Relaxed structures from a DFT study of O on N's site next to a vacancy of N in AlN (P63mc)

They can include metastable forms, forms that only their symmetry keeps from distorting, and reference structures, such as a clean host or a free molecule. Many lattices were held, and may come from another functional. Learned potentials proposed many of the starting structures, and made any amorphous part.

A supercell with the defect (80 Al, 78 N and 1 O atoms), relaxed in r2SCAN:
159
Lattice="-12.4285 0 0 6.2142 -5.3817 9.9579 -1.5536 13.4542 0" pbc="T T T"
Al -9.317 1.809 0.005
Al -6.227 1.795 0.005
Al -4.639 4.448 0.006
Al -10.857 4.501 0.006
Al -7.759 4.487 -0.001
Al -1.549 4.467 0.007
Al -3.104 7.169 0.001
Al -1.577 9.897 0.005
Al -12.451 12.572 0.005
Al -3.107 1.658 0.08
Al -3.229 12.62 0.08
N -0.039 1.775 1.798
N -10.883 -0.9 1.9
N -7.784 -0.891 1.889
N -4.662 -0.894 1.9
N -9.336 1.8 1.901
N -6.232 1.794 1.907
N -10.874 4.484 1.902
N -7.769 4.485 1.901
N -4.663 4.482 1.904
N -1.558 4.482 1.902
N -9.322 7.174 1.895
N -6.214 7.16 1.89
N -3.105 7.172 1.902
N 0.001 7.174 1.899
N -10.876 9.867 1.895
N -7.765 9.865 1.905
N -4.657 9.857 1.895
N -1.55 9.862 1.904
N -1.565 -0.941 1.974
N -3.151 1.806 1.972
Al -10.907 0.902 2.455
Al -7.786 0.9 2.49
Al -4.687 0.895 2.516
Al -1.576 0.885 2.456
Al -9.323 3.59 2.493
Al -6.218 3.588 2.496
Al -3.114 3.594 2.505
Al -0.007 3.563 2.453
Al -10.875 6.278 2.492
Al -7.772 6.276 2.488
Al -4.659 6.273 2.487
Al -1.55 6.275 2.49
Al -9.328 8.966 2.473
Al -6.2 8.952 2.456
Al -3.102 8.967 2.49
Al 0.003 8.967 2.489
Al -4.678 11.643 2.511
Al -1.552 11.649 2.506
Al -10.883 11.661 2.487
Al -7.777 11.678 2.455
N -9.318 -1.8 4.39
N -6.215 -1.766 4.352
N -3.117 -1.8 4.405
N 0.012 -1.799 4.404
N -7.776 0.9 4.391
N -4.674 0.899 4.41
N -1.552 0.899 4.379
N 1.545 0.897 4.37
N -9.319 3.593 4.393
N -6.22 3.595 4.399
N -3.108 3.599 4.404
N 0.002 3.579 4.368
N -7.774 6.287 4.391
N -4.659 6.279 4.39
N -1.547 6.279 4.391
N 1.562 6.288 4.395
N -9.3 8.982 4.381
N -6.186 8.956 4.351
N -3.095 8.968 4.392
N 0.017 8.97 4.394
Al -7.725 9.889 4.81
Al -7.772 -0.894 4.968
Al -4.662 -0.892 4.983
Al -1.549 -0.896 4.966
Al 1.562 -0.897 4.983
Al -9.332 1.796 4.972
Al -6.225 1.8 4.988
Al -3.105 1.796 4.968
Al -0.003 1.79 4.975
Al -7.773 4.496 4.989
Al -4.663 4.487 4.985
Al -1.546 4.483 4.976
Al 1.551 4.486 4.972
Al -9.318 7.195 4.994
Al -6.214 7.172 4.967
Al -3.103 7.174 4.98
Al 0.004 7.177 4.984
Al -4.648 9.862 4.976
Al -1.54 9.864 4.985
Al 1.572 9.863 4.992
O -6.026 -3.483 6.631
N -3.1 -3.587 6.874
N 0.017 -3.591 6.881
N 3.158 -3.611 6.899
N -7.757 -0.915 6.87
N -4.659 -0.897 6.881
N -1.542 -0.897 6.872
N 1.581 -0.911 6.889
N -6.221 1.801 6.887
N -3.105 1.795 6.874
N 0.01 1.79 6.878
N 3.109 1.793 6.874
N -7.776 4.514 6.893
N -4.667 4.491 6.884
N -1.548 4.484 6.879
N 1.557 4.494 6.873
N -9.317 7.236 6.902
N -6.229 7.193 6.869
N -3.11 7.176 6.881
N 0 7.176 6.881
Al -6.209 -1.773 7.477
Al -3.095 -1.787 7.464
Al 0.013 -1.796 7.467
Al 3.133 -1.827 7.498
Al -7.769 0.892 7.468
Al -4.659 0.905 7.467
Al -1.55 0.897 7.461
Al 1.563 0.886 7.471
Al -6.226 3.6 7.474
Al -3.107 3.59 7.463
Al 0.006 3.587 7.468
Al 3.106 3.591 7.468
Al -7.788 6.316 7.499
Al -4.669 6.285 7.467
Al -1.553 6.278 7.471
Al 1.557 6.294 7.474
Al -6.187 8.964 7.469
Al -3.095 8.972 7.47
Al 0.019 8.965 7.477
Al -9.21 9.041 7.567
N -4.626 -4.479 9.353
N -1.56 -4.479 9.367
N 1.511 -4.494 9.366
N 3.138 -1.879 9.399
N -6.186 -1.752 9.36
N -3.097 -1.784 9.364
N 0.006 -1.796 9.369
N -4.659 0.912 9.366
N -1.554 0.895 9.362
N 1.567 0.871 9.37
N 4.656 0.884 9.367
N -6.235 3.604 9.373
N -3.113 3.592 9.366
N -0.004 3.57 9.37
N 3.105 3.582 9.368
N 1.519 6.242 9.364
N -7.832 6.343 9.399
N -4.686 6.283 9.364
N -1.57 6.274 9.373
Al -6.273 -3.613 9.766
Al 0.006 1.772 9.949
Al -3.126 7.18 9.949
Al -6.221 1.798 9.955
Al -3.105 1.798 9.952
Al -4.671 4.489 9.953
Al -1.556 4.48 9.953
Al 1.549 4.468 9.955
Al -0.008 7.173 9.957
